Relaxed point defects in TlDyP2Se6 (P21)

Each is one defect in a periodic cell, named by the atoms that it adds and removes. Nearby atoms may have rearranged, and its site needn't be the most stable one. Unless it was free, the lattice is the bulk crystal's, which may come from another functional.

Dy in place of one P atom (Dy7P11Se36Tl6, charge +4), relaxed in r2SCAN+rVV10:
60
Lattice="6.7501 7.5198 0.0135 6.5805 0 10.1815 6.9197 -7.5198 -10.1546" pbc="T T T"
Se 10.898 -3.028 -8.421
P 12.489 -1.49 -8.349
Se 6.241 -5.825 -7.279
P 11.533 0.088 -7.095
Tl 14.922 -0.046 -5.409
Se 8.887 -4.927 -5.183
Tl 12.059 -3.923 -5.118
Se 11.243 -0.698 -5.132
Tl 5.413 -3.751 -4.939
Tl 8.051 -0.153 -4.878
P 8.893 3.829 -3.07
Se 14.239 -1.862 -2.998
Se 12.923 -6.01 -2.698
Se 6.127 1.635 -2.654
Dy 8.304 -4.077 -2.606
Se 12.966 1.338 -2.496
Se 16.557 0.973 -1.97
Se 6.926 -1.717 -1.917
P 8.015 2.25 -1.782
Se 10.658 4.403 -1.848
Se 9.611 0.697 -1.728
Se 10.647 -3.062 -1.618
P 14.557 1.073 -0.973
Dy 4.734 2.314 -0.152
Dy 8.721 5.934 -0.181
Se 12.52 -0.838 -0.084
Se 19.484 -0.55 -0.142
Dy 11.651 -5.31 0.015
Dy 15.499 -1.62 -0.002
Se 6.314 -0.343 -0.007
Se 14.441 -4.321 0.103
Dy 11.479 2.077 0.066
Dy 9.012 -1.559 0.16
Se 7.613 3.238 0.17
Se 14.355 2.912 0.27
Se 2.886 0.664 1.553
Se 10.643 4.437 1.597
P 5.541 -1.681 1.802
Se 16.409 0.708 1.781
Se 9.649 0.699 1.943
Se 10.668 -3.219 2.02
P 12.246 -1.701 1.965
Se 6.134 1.495 2.43
Se 7.358 -2.4 2.683
Se 14.202 -2.31 2.69
Se 12.93 1.558 2.739
P 4.565 0.018 2.843
Se 7.373 5.287 2.821
P 11.426 0.029 3.118
Se 10.937 6.918 4.885
Tl 7.936 0.08 4.963
Se 9.039 3.21 5.026
Se 11.1 -0.611 5.129
Tl 12.21 3.727 5.121
Se 15.774 2.951 5.167
P 8.74 3.968 6.991
Se 14.056 5.456 7.317
Se 9.472 0.799 8.231
P 7.86 2.309 8.243
Se 10.463 4.619 8.279

Dy in place of one P atom (Dy7P11Se36Tl6, charge -2), loosely relaxed in r2SCAN+rVV10:
60
Lattice="6.7501 7.5198 0.0135 6.5805 0 10.1815 6.9197 -7.5198 -10.1546" pbc="T T T"
Se 10.766 -3.166 -8.403
P 12.347 -1.65 -8.332
Se 6.068 -5.959 -7.258
P 11.388 -0.044 -7.101
Se 9.112 -4.749 -5.638
Tl 12.487 -4.029 -5.052
Se 11.129 -0.774 -5.053
Tl 7.845 0.128 -5.094
Tl 14.785 0.081 -5.048
Tl 5.848 -3.771 -4.807
Dy 9.529 -2.995 -3.773
P 8.895 3.855 -2.999
Se 14.173 -2.164 -2.657
Se 7.377 -1.904 -2.746
Se 12.956 1.465 -2.587
Se 6.134 1.554 -2.607
Se 12.895 -6.119 -2.544
P 8.193 -5.122 -2.052
P 8.034 2.191 -1.778
Se 2.887 0.619 -1.721
Se 9.653 0.696 -1.731
Se 10.62 4.484 -1.739
Se 16.367 0.634 -1.629
Se 10.838 -3.136 -1.448
Dy 8.701 -1.767 -0.092
Se 5.896 -0.689 -0.149
Se 12.708 -0.556 -0.114
Se 19.409 -0.609 -0.065
Dy 15.39 -1.681 0.027
Dy 4.815 2.046 0.033
Dy 11.662 2.13 -0.027
Dy 8.663 5.841 0.032
Dy 11.454 -5.384 0.109
Se 14.387 3.107 0.069
Se 7.583 3.11 0.199
Se 14.349 -4.479 0.269
Se 2.858 0.591 1.738
P 5.453 -1.608 1.821
P 12.22 -1.556 1.844
Se 16.243 0.599 1.848
Se 9.615 0.694 1.752
Se 10.599 4.395 1.761
Se 10.587 -3.038 1.9
Se 14.019 -2.377 2.749
Se 7.297 -2.33 2.683
Se 6.043 1.582 2.743
Se 12.787 1.731 2.739
Se 7.264 5.171 2.73
P 11.346 0.123 3.021
P 4.561 0.01 3.058
Se 11.091 -0.585 5.025
Tl 7.936 -0.069 5.023
Se 11.035 6.845 5.068
Se 8.99 3.073 5.214
Se 15.796 3.177 5.194
Tl 12.191 3.779 5.179
P 8.701 3.791 7.217
Se 14.003 5.424 7.494
P 7.842 2.126 8.443
Se 10.451 4.394 8.455

Dy in place of one P atom (Dy7P11Se36Tl6, charge -4), loosely relaxed in r2SCAN+rVV10:
60
Lattice="6.7501 7.5198 0.0135 6.5805 0 10.1815 6.9197 -7.5198 -10.1546" pbc="T T T"
Se 12.958 -0.713 -10.085
Se 10.791 -3.111 -8.453
P 12.409 -1.619 -8.107
Se 5.972 -5.968 -7.316
P 11.341 -0.155 -6.782
Tl 8.516 -0.098 -5.4
Se 9.263 -4.135 -5.33
Tl 5.691 -3.864 -4.96
Tl 14.77 0.264 -4.938
Tl 12.32 -4.012 -4.798
Se 11.771 -1.026 -4.817
P 8.712 -3.826 -3.247
Se 7.598 -1.924 -2.966
P 8.849 3.852 -2.966
Se 14.264 -2.262 -2.699
Se 6.109 1.429 -2.628
Se 12.637 1.47 -2.615
Se 12.977 -6.231 -2.449
Se 16.832 0.151 -2.095
P 7.966 2.159 -1.782
Se 10.436 -3.427 -1.683
Se 9.564 0.69 -1.744
Se 10.596 4.474 -1.726
Se 2.944 0.557 -1.646
Dy 14.927 1.849 -1.274
Se 12.662 -0.353 -0.46
Dy 8.671 -1.733 -0.142
Dy 15.611 -1.565 -0.141
Se 5.921 -0.569 -0.1
Dy 11.535 -5.648 0.044
Dy 11.438 2.198 0.022
Dy 4.794 2.075 0.087
Dy 8.691 5.834 0.14
Se 7.576 3.107 0.198
Se 13.712 3.705 0.211
Se 14.408 -4.422 0.25
Se 15.958 0.899 1.204
Se 10.639 -3.095 1.594
P 12.244 -1.557 1.643
Se 9.542 0.599 1.759
P 5.513 -1.526 1.911
Se 2.818 0.687 1.851
Se 10.605 4.503 1.892
Se 13.981 -2.34 2.679
Se 12.72 1.632 2.758
Se 6.022 1.702 2.79
Se 7.366 5.098 2.832
Se 7.26 -2.157 3.007
P 11.32 -0.01 2.968
P 4.585 0.094 3.078
Se 11.006 -0.803 4.93
Se 4.272 -0.539 5.093
Tl 7.862 0.045 5.124
Se 9.131 3.003 5.207
Se 15.755 3.174 5.217
Tl 12.22 3.788 5.221
P 8.81 3.693 7.204
Se 13.988 5.444 7.527
Se 10.57 4.265 8.439
P 7.927 2.087 8.482

Dy in place of one P atom (Dy7P11Se36Tl6, charge +1, atomic moments summing to 0.7 μB), loosely relaxed in r2SCAN+rVV10:
60
Lattice="6.7501 7.5198 0.0135 6.5805 0 10.1815 6.9197 -7.5198 -10.1546" pbc="T T T"
Se 10.758 -3.112 -8.309
P 12.409 -1.662 -8.195
Se 6.202 -5.914 -7.272
P 11.485 0.025 -7.037
Tl 7.899 0.15 -5.266
Se 9.297 -4.373 -4.985
Tl 14.914 -0.107 -5.045
Tl 5.483 -3.85 -4.92
Tl 12.591 -3.913 -4.895
Se 11.22 -0.522 -4.886
P 9.514 -2.625 -3.676
P 8.831 3.833 -2.995
Se 7.524 -2.081 -2.855
Se 14.283 -2.153 -2.713
Se 12.669 1.276 -2.744
Se 6.07 1.466 -2.598
Se 12.917 -6.157 -2.543
Dy 8.245 -4.997 -2.358
P 7.94 2.174 -1.768
Se 10.61 4.425 -1.789
Se 10.582 -3.029 -1.701
Se 2.901 0.592 -1.685
Se 9.514 0.652 -1.734
Se 16.525 0.5 -1.534
Se 12.692 -0.625 -0.227
Se 5.837 -0.618 -0.148
Dy 11.557 2.085 -0.107
Dy 8.6 -1.623 0.008
Dy 15.48 -1.646 0.004
Se 19.502 -0.743 0.03
Dy 11.61 -5.609 0.06
Dy 4.767 2.082 0.098
Se 14.017 3.427 0.052
Dy 8.738 5.833 0.058
Se 14.366 -4.448 0.225
Se 7.554 3.116 0.207
Se 10.604 -3.138 1.57
P 12.229 -1.618 1.722
P 5.448 -1.619 1.831
Se 9.584 0.677 1.776
Se 10.615 4.367 1.781
Se 2.816 0.629 1.874
Se 16.342 0.629 1.898
Se 12.804 1.632 2.644
Se 14.01 -2.369 2.689
Se 7.297 -2.294 2.754
Se 6.027 1.608 2.828
P 11.35 0.03 2.95
Se 7.307 5.123 2.871
P 4.581 0.006 3.092
Se 11.14 -0.664 4.969
Tl 7.934 -0.09 5.026
Se 11.074 6.79 5.099
Se 9.037 2.997 5.214
Se 15.705 3.164 5.166
Tl 12.188 3.703 5.164
P 8.787 3.743 7.216
Se 13.978 5.429 7.481
P 7.876 2.102 8.434
Se 10.517 4.352 8.475

Dy in place of one P atom (Dy7P11Se36Tl6, charge +3, atomic moments summing to 0.7 μB), relaxed in r2SCAN+rVV10:
60
Lattice="6.7501 7.5198 0.0135 6.5805 0 10.1815 6.9197 -7.5198 -10.1546" pbc="T T T"
Se 10.883 -3.011 -8.429
P 12.487 -1.488 -8.37
Se 6.25 -5.807 -7.348
P 11.548 0.111 -7.129
Tl 14.848 -0.057 -5.411
Se 8.835 -4.943 -5.195
Tl 11.981 -3.909 -5.076
Se 11.295 -0.636 -5.144
Tl 5.406 -3.823 -4.945
Tl 8.025 -0.115 -4.902
P 8.913 3.852 -3.057
Se 14.222 -1.892 -2.977
Se 12.955 -6.012 -2.707
Se 6.134 1.669 -2.666
Dy 8.253 -4.116 -2.606
Se 12.981 1.282 -2.454
Se 16.61 0.962 -2.058
Se 6.949 -1.69 -1.938
P 8.023 2.27 -1.783
Se 10.682 4.401 -1.831
Se 10.611 -3.101 -1.73
Se 9.634 0.734 -1.721
P 14.642 0.991 -0.983
Se 19.502 -0.543 -0.153
Dy 8.74 5.935 -0.168
Dy 4.755 2.315 -0.141
Dy 11.608 -5.288 -0.044
Dy 15.415 -1.608 0.015
Se 12.426 -0.834 -0.037
Se 6.333 -0.359 -0.025
Se 14.419 -4.337 0.099
Dy 9.081 -1.56 0.103
Dy 11.552 2.039 0.112
Se 14.413 2.87 0.246
Se 7.609 3.246 0.172
Se 2.895 0.668 1.545
Se 10.658 4.434 1.598
P 5.553 -1.677 1.796
Se 16.409 0.71 1.763
Se 10.641 -3.236 1.996
P 12.209 -1.696 1.989
Se 9.64 0.689 1.96
Se 6.124 1.521 2.459
Se 7.367 -2.407 2.665
Se 14.165 -2.323 2.711
P 4.573 0.028 2.841
Se 7.373 5.284 2.8
Se 12.881 1.564 2.853
P 11.398 0.018 3.177
Se 10.912 6.941 4.876
Tl 7.953 0.089 4.954
Se 9.084 3.22 5.043
Tl 12.237 3.812 5.149
Se 11.072 -0.71 5.161
Se 15.749 2.99 5.168
P 8.754 3.968 7.009
Se 14.092 5.489 7.346
Se 9.505 0.801 8.245
P 7.885 2.299 8.246
Se 10.452 4.63 8.321

Dy in place of one P atom (Dy7P11Se36Tl6, charge -1, atomic moments summing to 0.6 μB), loosely relaxed in r2SCAN+rVV10:
60
Lattice="6.7501 7.5198 0.0135 6.5805 0 10.1815 6.9197 -7.5198 -10.1546" pbc="T T T"
Se 10.75 -3.164 -8.393
P 12.338 -1.646 -8.317
Se 6.099 -5.95 -7.283
P 11.4 -0.012 -7.116
Se 9.078 -4.796 -5.554
Tl 7.831 0.167 -5.107
Tl 12.577 -4.016 -5.039
Se 11.154 -0.696 -5.049
Tl 14.749 0.036 -5.001
Tl 5.859 -3.791 -4.826
Dy 9.596 -2.875 -3.827
P 8.91 3.844 -2.998
Se 7.357 -1.959 -2.763
Se 14.174 -2.166 -2.654
Se 6.138 1.526 -2.612
Se 12.948 1.477 -2.623
Se 12.893 -6.128 -2.543
P 8.166 -5.093 -2.071
P 8.031 2.183 -1.778
Se 2.883 0.615 -1.721
Se 9.646 0.674 -1.721
Se 16.352 0.68 -1.657
Se 10.621 4.475 -1.724
Se 10.788 -3.173 -1.441
Dy 8.698 -1.747 -0.061
Se 5.889 -0.684 -0.14
Se 12.699 -0.58 -0.107
Se 19.376 -0.645 -0.077
Dy 15.393 -1.667 0.023
Dy 4.813 2.042 0.039
Dy 11.651 2.132 -0.022
Se 14.366 3.146 0.039
Dy 8.658 5.841 0.032
Dy 11.487 -5.411 0.102
Se 7.583 3.098 0.2
Se 14.349 -4.467 0.259
Se 2.85 0.602 1.749
P 5.446 -1.621 1.824
P 12.204 -1.571 1.845
Se 16.259 0.621 1.821
Se 9.614 0.687 1.766
Se 10.584 4.391 1.769
Se 10.593 -3.072 1.898
Se 7.293 -2.353 2.682
Se 14.033 -2.334 2.738
Se 12.785 1.724 2.737
Se 7.26 5.187 2.746
Se 6.048 1.572 2.75
P 11.35 0.113 3.029
P 4.557 0.009 3.061
Se 11.105 -0.599 5.034
Tl 7.952 -0.088 5.017
Se 11.011 6.849 5.072
Se 8.976 3.074 5.208
Se 15.837 3.165 5.194
Tl 12.189 3.794 5.193
P 8.709 3.784 7.217
Se 14.014 5.41 7.485
P 7.842 2.121 8.441
Se 10.454 4.403 8.451

Dy in place of one P atom (Dy7P11Se36Tl6, charge -3, atomic moments summing to 0.7 μB), loosely relaxed in r2SCAN+rVV10:
60
Lattice="6.7501 7.5198 0.0135 6.5805 0 10.1815 6.9197 -7.5198 -10.1546" pbc="T T T"
Se 10.803 -3.095 -8.445
P 12.421 -1.6 -8.206
Se 6.074 -5.897 -7.374
P 11.423 -0.02 -6.979
Se 9.239 -4.253 -5.261
Tl 8.23 -0.057 -5.304
Se 11.382 -0.848 -4.983
Tl 5.694 -3.865 -4.89
Tl 14.765 0.248 -4.925
Tl 12.299 -3.888 -4.849
P 8.718 -3.873 -3.181
P 8.873 3.837 -2.968
Se 7.587 -1.974 -2.924
Se 14.247 -2.24 -2.73
Se 12.99 -6.2 -2.556
Se 6.127 1.429 -2.608
Se 12.66 1.401 -2.608
Se 16.818 0.169 -2.003
P 7.987 2.156 -1.764
Se 10.446 -3.409 -1.659
Se 2.949 0.572 -1.679
Se 9.565 0.661 -1.709
Se 10.622 4.451 -1.726
Dy 14.884 1.821 -1.212
Se 12.689 -0.397 -0.394
Dy 8.659 -1.742 -0.082
Dy 15.577 -1.64 -0.133
Se 5.907 -0.578 -0.081
Dy 11.596 -5.618 -0.037
Se 19.563 -0.715 0.013
Dy 11.424 2.175 0.041
Dy 4.808 2.074 0.084
Dy 8.729 5.843 0.109
Se 14.403 -4.444 0.2
Se 7.589 3.111 0.212
Se 13.712 3.677 0.256
Se 16.117 0.778 1.334
Se 10.657 -3.105 1.622
P 12.265 -1.575 1.685
Se 9.554 0.586 1.81
Se 2.823 0.696 1.838
P 5.496 -1.524 1.93
Se 10.595 4.499 1.89
Se 14.018 -2.372 2.677
Se 12.73 1.648 2.738
Se 6.013 1.701 2.829
Se 7.331 5.149 2.831
Se 7.254 -2.152 3.008
P 11.352 -0.009 2.997
P 4.567 0.098 3.1
Se 11.093 -0.786 4.975
Tl 7.952 0.031 5.096
Se 10.986 6.949 5.11
Se 9.116 3.037 5.158
Se 15.773 3.158 5.218
Tl 12.235 3.774 5.223
P 8.799 3.716 7.156
Se 14.014 5.429 7.508
P 7.928 2.094 8.416
Se 10.553 4.266 8.415

Dy in place of one Se atom (Dy7P12Se35Tl6, charge +1), relaxed in r2SCAN+rVV10:
60
Lattice="6.7501 7.5198 0.0135 6.5805 0 10.1815 6.9197 -7.5198 -10.1546" pbc="T T T"
Se 10.71 -3.145 -8.645
P 12.338 -1.624 -8.363
P 11.217 -0.213 -7.101
Se 12.485 1.556 -7.064
Se 7.787 -3.746 -6.466
Dy 10.225 -4.422 -6.064
Tl 7.831 -0.595 -5.487
Se 10.947 -1.352 -5.253
Tl 14.49 0.187 -5.202
Tl 5.305 -3.595 -4.757
Tl 12.955 -3.974 -4.668
P 9.183 -3.725 -3.157
P 8.835 3.856 -3.049
Se 7.696 -2.123 -2.802
Se 14.202 -2.07 -2.751
Se 6.211 1.406 -2.68
Se 12.96 1.572 -2.63
Se 12.911 -6.074 -2.434
P 14.885 2.259 -1.87
Se 9.717 0.73 -1.765
P 8.059 2.175 -1.821
Se 10.584 4.511 -1.767
Se 16.425 0.653 -1.706
Se 10.736 -3.117 -1.616
Dy 15.319 -1.613 -0.104
Se 5.937 -0.62 -0.142
Se 12.628 -0.539 -0.132
Se 19.374 -0.538 -0.062
Dy 4.888 2.1 -0.106
Dy 8.812 -1.609 -0.005
Dy 11.607 2.19 0.025
Dy 8.617 5.881 -0.025
Se 7.61 3.134 0.137
Se 14.453 3.167 0.128
Dy 11.392 -5.366 0.212
Se 14.299 -4.39 0.357
Se 10.705 -2.961 1.842
P 5.471 -1.524 1.842
Se 16.078 0.452 1.828
Se 9.597 0.758 1.754
Se 2.823 0.857 1.786
Se 10.568 4.547 1.785
P 12.452 -1.531 1.902
Se 7.29 -2.271 2.721
Se 12.77 1.794 2.743
Se 6.009 1.854 2.676
Se 7.247 5.208 2.708
P 11.375 0.121 2.948
P 4.585 0.239 2.997
Se 11.025 -0.507 4.988
Tl 7.95 -0.016 5.03
Se 4.085 0.081 5.096
Se 8.977 3.115 5.211
Se 15.572 3.066 5.159
Tl 12.246 3.726 5.194
P 8.755 3.852 7.223
Se 13.979 5.456 7.474
Se 10.509 4.499 8.362
Se 9.443 0.7 8.463
P 7.85 2.23 8.519

Dy in place of one Se atom (Dy7P12Se35Tl6, charge +3), loosely relaxed in r2SCAN+rVV10:
60
Lattice="6.7501 7.5198 0.0135 6.5805 0 10.1815 6.9197 -7.5198 -10.1546" pbc="T T T"
Se 10.809 -3.089 -8.456
P 12.434 -1.602 -8.419
Se 6.335 -5.903 -7.452
P 11.59 0.043 -7.167
Tl 5.742 -4.143 -5.166
Se 11.341 -0.655 -5.158
Tl 8.393 -0.139 -5.15
Tl 14.928 0.046 -5.109
Tl 12.315 -3.792 -4.997
Se 9.071 -4.162 -4.919
P 8.953 3.727 -3.132
Dy 6.147 -1.607 -2.961
P 8.572 -3.465 -2.933
Se 14.218 -2.064 -2.731
Se 6.212 1.4 -2.747
Se 12.873 -5.988 -2.606
Se 12.861 1.38 -2.501
P 8.114 2.083 -1.814
Se 10.712 4.382 -1.771
Se 10.395 -2.917 -1.687
Se 9.592 0.457 -1.696
Se 16.369 0.819 -1.714
P 14.706 2.266 -1.743
Se 6.117 -0.637 -0.215
Se 19.402 -0.594 -0.2
Se 12.624 -0.719 -0.063
Dy 11.588 -5.352 0.021
Dy 15.489 -1.63 -0.044
Dy 4.798 2.128 -0.028
Dy 8.645 5.868 -0.02
Dy 11.659 1.981 0.147
Se 7.67 3.055 0.12
Se 14.395 -4.372 0.173
Se 14.281 3.239 0.225
Dy 8.892 -1.619 0.388
Se 2.896 0.644 1.684
Se 10.648 4.364 1.696
P 5.508 -1.668 1.776
Se 16.397 0.698 1.836
P 12.307 -1.655 1.934
Se 10.71 -3.178 1.976
Se 9.699 0.691 2.043
Se 6.079 1.637 2.645
Se 7.353 5.184 2.606
Se 14.173 -2.357 2.742
Se 7.298 -2.35 2.783
P 4.633 0.053 2.934
Se 12.96 1.571 2.947
P 11.493 0.013 3.173
Se 4.356 -0.649 4.932
Tl 7.731 0.118 5.058
Se 15.862 2.959 5.088
Se 8.985 3.142 5.109
Se 10.951 -0.795 5.157
Tl 12.083 3.782 5.196
P 8.729 3.855 7.106
Se 14.115 5.314 7.385
Se 10.502 4.44 8.345
Se 9.44 0.66 8.409
P 7.854 2.215 8.35

Dy in place of one Se atom (Dy7P12Se35Tl6, charge +5), loosely relaxed in r2SCAN+rVV10:
60
Lattice="6.7501 7.5198 0.0135 6.5805 0 10.1815 6.9197 -7.5198 -10.1546" pbc="T T T"
Se 10.854 -3.022 -8.543
P 12.456 -1.461 -8.29
P 11.342 0.022 -7.072
Se 6.093 -5.865 -6.982
Dy 9.516 -3.598 -6.069
Se 10.874 -1.077 -5.231
Tl 7.923 0.379 -5.08
Tl 15.055 -0.137 -4.988
Tl 12.689 -4.073 -4.916
Tl 5.342 -4.237 -4.733
Se 7.571 -2.669 -4.049
P 9.139 -4.092 -3.253
P 8.937 3.883 -2.868
Se 14.093 -2.174 -2.74
Se 12.806 1.342 -2.674
Se 6.132 1.517 -2.591
Se 12.92 -6.095 -2.55
P 14.71 2.128 -1.871
Se 10.443 -3.009 -1.8
Se 9.554 0.579 -1.694
Se 16.321 0.61 -1.722
P 8.019 2.165 -1.747
Se 10.698 4.475 -1.682
Se 2.902 0.654 -1.624
Se 5.924 -0.682 -0.178
Se 12.505 -0.716 -0.152
Dy 15.36 -1.637 -0.085
Se 19.421 -0.485 -0.058
Dy 11.505 -5.317 -0.023
Se 14.237 3.194 0.018
Dy 8.655 5.899 0.042
Dy 4.909 2.082 0.055
Dy 11.446 2.097 0.123
Se 7.673 3.128 0.22
Se 14.308 -4.414 0.288
Dy 8.711 -1.6 0.256
P 5.436 -1.572 1.824
Se 16.323 0.769 1.789
Se 10.545 4.487 1.847
Se 10.647 -3.166 1.889
P 12.172 -1.592 1.855
Se 9.596 0.644 1.985
Se 2.873 1.009 2.111
Se 14.212 -2.075 2.572
Se 7.258 -2.394 2.699
Se 6.258 1.62 2.712
Se 12.767 1.7 2.786
Se 7.32 5.289 2.772
P 11.406 0.043 3.145
P 4.707 0.158 3.104
Se 11.275 -0.83 5.109
Se 4.498 -0.548 5.115
Tl 8.05 -0.141 5.066
Se 8.869 3.055 5.208
Se 15.977 3.289 5.219
Tl 11.997 3.816 5.238
P 8.69 3.797 7.225
Se 14.01 5.405 7.51
Se 10.45 4.453 8.392
P 7.858 2.146 8.497

Dy in place of one Se atom (Dy7P12Se35Tl6, charge -1), relaxed in r2SCAN+rVV10:
60
Lattice="6.7501 7.5198 0.0135 6.5805 0 10.1815 6.9197 -7.5198 -10.1546" pbc="T T T"
Se 10.302 -3.593 -8.537
P 12.607 -1.476 -8.547
Dy 8.027 -5.031 -8.441
P 11.54 -0.125 -7.132
Se 5.723 -5.624 -6.966
Se 7.338 -2.481 -6.962
Se 11.239 -0.93 -5.175
Tl 14.814 -0.058 -5.131
Tl 8.112 0.026 -5.053
Tl 12.554 -3.879 -4.904
Tl 5.423 -3.526 -4.621
P 8.944 -3.704 -3.253
P 8.857 3.859 -2.928
Se 14.376 -2.103 -2.804
Se 7.482 -2.119 -2.714
Se 6.212 1.427 -2.6
Se 12.956 1.464 -2.604
Se 13.095 -5.879 -2.486
Se 10.617 -3.076 -1.856
P 14.873 2.228 -1.897
Se 3.049 0.556 -1.822
Se 16.464 0.659 -1.837
Se 9.719 0.695 -1.736
P 8.062 2.153 -1.738
Se 10.658 4.425 -1.713
Dy 15.57 -1.713 -0.081
Se 5.951 -0.669 -0.118
Se 12.869 -0.397 -0.07
Dy 8.739 -1.619 -0.032
Dy 4.797 2.079 0.01
Dy 8.748 5.768 0.031
Dy 11.121 -5.235 0.081
Se 13.234 -3.435 0.079
Dy 11.675 2.112 0.098
Se 14.543 3.085 0.143
Se 19.991 0.17 0.261
Se 7.631 3.048 0.251
Se 2.934 0.341 1.748
P 12.362 -1.802 1.765
P 5.543 -1.649 1.837
Se 16.298 0.42 1.847
Se 9.725 0.654 1.776
Se 10.69 4.36 1.816
Se 10.421 -2.966 1.87
Se 7.389 -2.322 2.701
Se 12.868 1.626 2.839
Se 6.037 1.65 2.76
Se 7.352 5.189 2.797
P 11.469 -0.052 3.017
P 4.712 -0.007 3.108
Se 11.044 -0.585 5.056
Se 11.089 6.887 5.111
Tl 7.912 0.065 5.178
Se 9.094 3.059 5.227
Se 15.691 3.208 5.241
Tl 12.233 3.711 5.211
P 8.864 3.74 7.261
Se 13.993 5.444 7.621
Se 10.676 4.479 8.367
P 8.081 2.156 8.683

Dy in place of one Se atom (Dy7P12Se35Tl6, charge -3), loosely relaxed in r2SCAN+rVV10:
60
Lattice="6.7501 7.5198 0.0135 6.5805 0 10.1815 6.9197 -7.5198 -10.1546" pbc="T T T"
Se 10.714 -3.112 -8.541
P 12.376 -1.664 -8.527
Se 6.366 -6.014 -7.711
P 11.582 0.016 -7.305
Se 11.285 -0.627 -5.289
Tl 8.072 -0.178 -5.274
Tl 5.17 -4.449 -5.152
Tl 14.818 0.123 -5.149
Tl 12.082 -3.882 -4.999
Se 8.83 -4.117 -4.903
Se 4.901 -1.576 -4.664
P 9.259 3.517 -3.312
P 8.518 -3.442 -2.867
Se 5.997 1.603 -2.859
Se 14.077 -2.067 -2.758
Se 12.929 -6.063 -2.681
Dy 6.378 -1.303 -2.488
Se 12.755 1.577 -2.362
Se 9.238 0.174 -2.105
P 8.043 2.094 -2.08
Se 10.462 -3.006 -1.772
Se 16.281 0.763 -1.805
P 14.678 2.306 -1.671
Se 4.446 -2.809 -1.111
Dy 11.586 -5.428 -0.092
Dy 15.326 -1.568 -0.074
Se 12.568 -0.477 -0.057
Se 7.703 3.048 -0.065
Se 6.523 -0.167 0.008
Dy 4.932 2.082 -0.033
Dy 8.871 5.701 0.038
Se 14.288 -4.301 0.151
Dy 8.907 -1.537 0.325
Se 14.466 3.261 0.349
Dy 11.669 2.425 0.465
Se 9.609 0.846 1.584
P 5.344 -1.767 1.737
Se 2.961 0.597 1.656
Se 16.409 0.714 1.685
Se 10.755 -3.145 1.882
P 12.181 -1.45 1.929
Se 10.365 4.274 2.343
Se 14.135 -2.193 2.574
Se 7.273 5.116 2.551
Se 7.298 -2.274 2.782
Se 6.026 1.706 2.798
P 4.67 -0.008 3.003
Se 12.792 1.616 3.01
P 11.137 0.136 3.193
Se 15.317 2.831 4.829
Se 4.208 -0.433 5.073
Tl 8.564 -0.289 5.127
Tl 12.218 4.01 5.14
Se 8.941 3.14 5.157
P 8.653 3.885 7.114
Se 14.491 5.25 7.382
Se 10.389 4.551 8.337
Se 9.438 0.721 8.44
P 7.836 2.23 8.367
Se 12.511 6.793 9.841

Dy in place of one Se atom (Dy7P12Se35Tl6, charge +2, atomic moments summing to 0.6 μB), loosely relaxed in r2SCAN+rVV10:
60
Lattice="6.7501 7.5198 0.0135 6.5805 0 10.1815 6.9197 -7.5198 -10.1546" pbc="T T T"
Se 10.81 -3.089 -8.464
P 12.437 -1.602 -8.434
Se 6.343 -5.908 -7.487
P 11.6 0.047 -7.184
Se 11.353 -0.643 -5.174
Tl 5.699 -4.163 -5.143
Tl 8.339 -0.145 -5.138
Tl 14.92 0.068 -5.116
Tl 12.297 -3.781 -4.988
Se 9.089 -4.176 -4.932
P 8.944 3.702 -3.145
P 8.561 -3.466 -2.953
Dy 6.077 -1.618 -2.859
Se 14.227 -2.061 -2.738
Se 6.156 1.383 -2.74
Se 12.884 -5.987 -2.619
Se 12.865 1.38 -2.492
P 8.075 2.082 -1.847
Se 10.395 -2.927 -1.707
Se 9.582 0.483 -1.703
Se 16.371 0.815 -1.725
P 14.71 2.273 -1.746
Se 10.754 4.38 -1.696
Se 6.176 -0.598 -0.156
Se 19.415 -0.599 -0.213
Se 12.62 -0.698 -0.075
Dy 11.591 -5.351 0.005
Dy 15.477 -1.621 -0.039
Dy 4.81 2.118 -0.023
Dy 8.667 5.848 -0.034
Se 7.643 3.061 0.094
Se 14.39 -4.358 0.169
Dy 11.639 2.009 0.152
Se 14.287 3.244 0.224
Dy 8.896 -1.613 0.364
Se 2.908 0.636 1.689
Se 10.658 4.387 1.727
P 5.525 -1.643 1.807
Se 16.412 0.702 1.803
Se 10.724 -3.175 1.944
P 12.299 -1.623 1.93
Se 9.673 0.699 2.011
Se 7.354 5.182 2.596
Se 14.177 -2.338 2.714
Se 6.067 1.666 2.684
Se 7.314 -2.347 2.803
Se 12.955 1.576 2.931
P 4.638 0.065 2.967
P 11.464 0.023 3.194
Se 4.351 -0.635 4.965
Tl 7.815 0.09 5.056
Se 15.809 2.942 5.051
Se 9.002 3.141 5.112
Se 10.972 -1.014 5.16
Tl 12.121 3.78 5.193
P 8.741 3.857 7.107
Se 14.129 5.323 7.377
Se 9.441 0.668 8.416
P 7.857 2.22 8.352
Se 10.503 4.446 8.355
